Relaxed structures: Pnma ZrGe(001) on P63/mmc MoTe2(0001)

3 cells of ZrGe(001) on 8 of MoTe2(0001), with [100] along [11-20]; the film is strained by +4.9% and +0.2% in the plane and −1.2% along its normal. The learned potential PET-MAD placed the film on the substrate, for up to three pairs of terminations. DFT then relaxed up to 6 Å on each side of the interface, with the rest of the substrate held and the rest of the film rigid, and the same atoms of each slab alone.

The interface (30 Ge, 32 Mo, 64 Te and 30 Zr atoms), relaxed in r2SCAN+rVV10:
156
Lattice="7.0916 0 0 0 12.2831 0 0 0 53.76" pbc="T T F"
Te 1.768 1.024 7.202
Te 5.314 1.024 7.202
Te 3.541 4.094 7.202
Te 7.087 4.094 7.202
Te 1.768 7.165 7.202
Te 5.314 7.165 7.202
Te 3.541 10.236 7.202
Te 7.087 10.236 7.202
Mo 3.539 2.048 8.992
Mo 7.085 2.048 8.992
Mo 1.766 5.119 8.992
Mo 5.312 5.119 8.992
Mo 3.539 8.19 8.992
Mo 7.085 8.19 8.992
Mo 1.766 11.26 8.992
Mo 5.312 11.26 8.992
Te 1.767 1.024 10.786
Te 5.313 1.024 10.786
Te 3.54 4.094 10.786
Te 7.086 4.094 10.786
Te 1.767 7.165 10.786
Te 5.313 7.165 10.786
Te 3.54 10.236 10.786
Te 7.086 10.236 10.786
Te 0 2.047 14.264
Te 3.546 2.047 14.264
Te 1.773 5.118 14.264
Te 5.319 5.118 14.264
Te 0 8.189 14.264
Te 3.546 8.189 14.264
Te 1.773 11.259 14.264
Te 5.319 11.259 14.264
Mo 1.773 1.024 16.059
Mo 5.319 1.024 16.059
Mo 0 4.094 16.059
Mo 3.546 4.094 16.059
Mo 1.773 7.165 16.059
Mo 5.319 7.165 16.059
Mo 0 10.236 16.059
Mo 3.546 10.236 16.059
Te 0 2.047 17.854
Te 3.546 2.047 17.854
Te 1.773 5.118 17.854
Te 5.319 5.118 17.854
Te 0 8.189 17.854
Te 3.546 8.189 17.854
Te 1.773 11.259 17.854
Te 5.319 11.259 17.854
Te 1.773 1.024 21.383
Te 5.319 1.024 21.383
Te 0 4.094 21.383
Te 3.546 4.094 21.383
Te 1.773 7.165 21.383
Te 5.319 7.165 21.383
Te 0 10.236 21.383
Te 3.546 10.236 21.383
Mo 0 2.047 23.179
Mo 3.546 2.047 23.179
Mo 1.773 5.118 23.179
Mo 5.319 5.118 23.179
Mo 0 8.189 23.179
Mo 3.546 8.189 23.179
Mo 1.773 11.259 23.179
Mo 5.319 11.259 23.179
Te 1.773 1.024 24.974
Te 5.319 1.024 24.974
Te 0 4.094 24.974
Te 3.546 4.094 24.974
Te 1.773 7.165 24.974
Te 5.319 7.165 24.974
Te 0 10.236 24.974
Te 3.546 10.236 24.974
Te 3.553 2.045 28.435
Te 7.088 2.095 28.441
Te 1.754 11.245 28.392
Te 5.326 11.232 28.361
Te 5.346 5.09 28.532
Te 3.551 8.129 28.484
Te 7.083 8.102 28.471
Te 1.783 5.082 28.561
Mo 1.746 1.02 30.196
Mo 5.34 0.969 30.178
Mo 3.561 10.248 30.169
Mo 7.062 10.187 30.179
Mo 3.596 4.032 30.303
Mo 5.316 7.134 30.318
Mo 1.773 7.169 30.311
Mo 7.084 4.061 30.363
Te 1.75 11.236 31.899
Te 3.57 1.915 32.019
Te 5.319 11.233 31.999
Te 7.069 1.943 32.055
Te 1.849 5.098 32.094
Te 7.078 8.216 32.082
Te 3.547 8.263 32.061
Te 5.293 5.099 32.172
Zr 3.434 5.034 34.844
Zr 3.44 0.964 34.934
Ge 1.602 2.997 35
Ge 1.599 7.048 35.038
Zr 3.432 9.068 34.965
Ge 1.6 11.155 35.031
Ge 5.234 11.168 35.606
Ge 5.208 2.99 35.661
Ge 5.21 7.05 35.68
Zr 0.039 0.95 36.02
Zr 0.036 9.092 36.024
Zr 0.034 5.017 36.07
Ge 4.547 0.91 37.59
Zr 2.639 2.955 37.552
Ge 4.54 5.008 37.575
Zr 2.645 7.059 37.572
Ge 4.55 9.109 37.603
Zr 2.635 11.154 37.582
Ge 0.97 0.923 38.585
Ge 0.986 5.005 38.607
Ge 0.97 9.098 38.589
Zr 6.127 2.967 38.672
Zr 6.132 7.048 38.676
Zr 6.135 11.153 38.663
Zr 3.56 0.917 40.158
Zr 3.56 5.011 40.158
Zr 3.56 9.105 40.158
Ge 1.626 2.959 40.264
Ge 1.626 7.053 40.264
Ge 1.626 11.147 40.264
Ge 5.172 2.958 41.287
Ge 5.172 7.053 41.287
Ge 5.172 11.147 41.287
Zr 0.014 0.919 41.393
Zr 0.014 5.014 41.393
Zr 0.014 9.108 41.393
Zr 2.588 2.97 42.839
Zr 2.588 7.064 42.839
Zr 2.588 11.159 42.839
Ge 4.521 0.924 42.937
Ge 4.521 5.018 42.937
Ge 4.521 9.112 42.937
Ge 1.018 0.925 43.971
Zr 6.179 2.971 44.001
Ge 1.018 5.019 43.971
Zr 6.179 7.066 44.001
Ge 1.018 9.114 43.971
Zr 6.179 11.16 44.001
Zr 3.577 0.926 45.517
Zr 3.577 5.02 45.517
Zr 3.577 9.115 45.517
Ge 1.747 2.972 46.079
Ge 1.747 7.067 46.079
Ge 1.747 11.161 46.079
Zr 6.997 0.927 46.531
Zr 6.997 5.022 46.531
Zr 6.997 9.116 46.531
Ge 5.174 2.975 46.609
Ge 5.174 7.069 46.609
Ge 5.174 11.163 46.609

The strained slab of Pnma ZrGe(001) alone (30 Ge and 30 Zr atoms), relaxed in r2SCAN+rVV10:
60
Lattice="7.0916 0 0 0 12.2831 0 0 0 25.6" pbc="T T F"
Zr 3.408 0.91 7.027
Ge 1.596 2.957 6.954
Zr 3.407 5.004 7.027
Ge 1.596 7.052 6.954
Zr 3.407 9.099 7.027
Ge 1.596 11.146 6.954
Ge 5.24 2.957 7.619
Ge 5.239 7.052 7.62
Ge 5.24 11.146 7.619
Zr 0.043 0.91 8.078
Zr 0.043 5.005 8.078
Zr 0.043 9.098 8.078
Ge 4.507 0.91 9.632
Zr 2.597 2.957 9.568
Ge 4.507 5.004 9.632
Zr 2.596 7.051 9.568
Ge 4.507 9.098 9.632
Zr 2.597 11.145 9.568
Ge 0.949 0.909 10.64
Ge 0.949 5.003 10.64
Ge 0.949 9.097 10.64
Zr 6.096 2.957 10.678
Zr 6.097 7.052 10.678
Zr 6.096 11.146 10.678
Zr 3.531 0.91 12.183
Zr 3.531 5.005 12.183
Zr 3.531 9.099 12.183
Ge 1.597 2.952 12.289
Ge 1.598 7.046 12.289
Ge 1.598 11.141 12.289
Ge 5.143 2.952 13.312
Ge 5.143 7.046 13.312
Ge 5.143 11.14 13.312
Zr 7.077 0.913 13.418
Zr 7.077 5.007 13.418
Zr 7.077 9.102 13.418
Zr 2.559 2.964 14.865
Zr 2.559 7.058 14.865
Zr 2.559 11.152 14.865
Ge 4.492 0.917 14.963
Ge 4.492 5.011 14.963
Ge 4.492 9.106 14.963
Ge 0.99 0.918 15.997
Zr 6.15 2.965 16.027
Ge 0.99 5.013 15.997
Zr 6.15 7.059 16.027
Ge 0.99 9.107 15.997
Zr 6.15 11.154 16.027
Zr 3.548 0.919 17.543
Zr 3.548 5.014 17.543
Zr 3.548 9.108 17.543
Ge 1.719 2.966 18.105
Ge 1.719 7.06 18.105
Ge 1.719 11.155 18.105
Zr 6.968 0.921 18.556
Ge 5.145 2.968 18.634
Zr 6.968 5.015 18.556
Ge 5.145 7.062 18.634
Zr 6.968 9.11 18.556
Ge 5.145 11.157 18.634
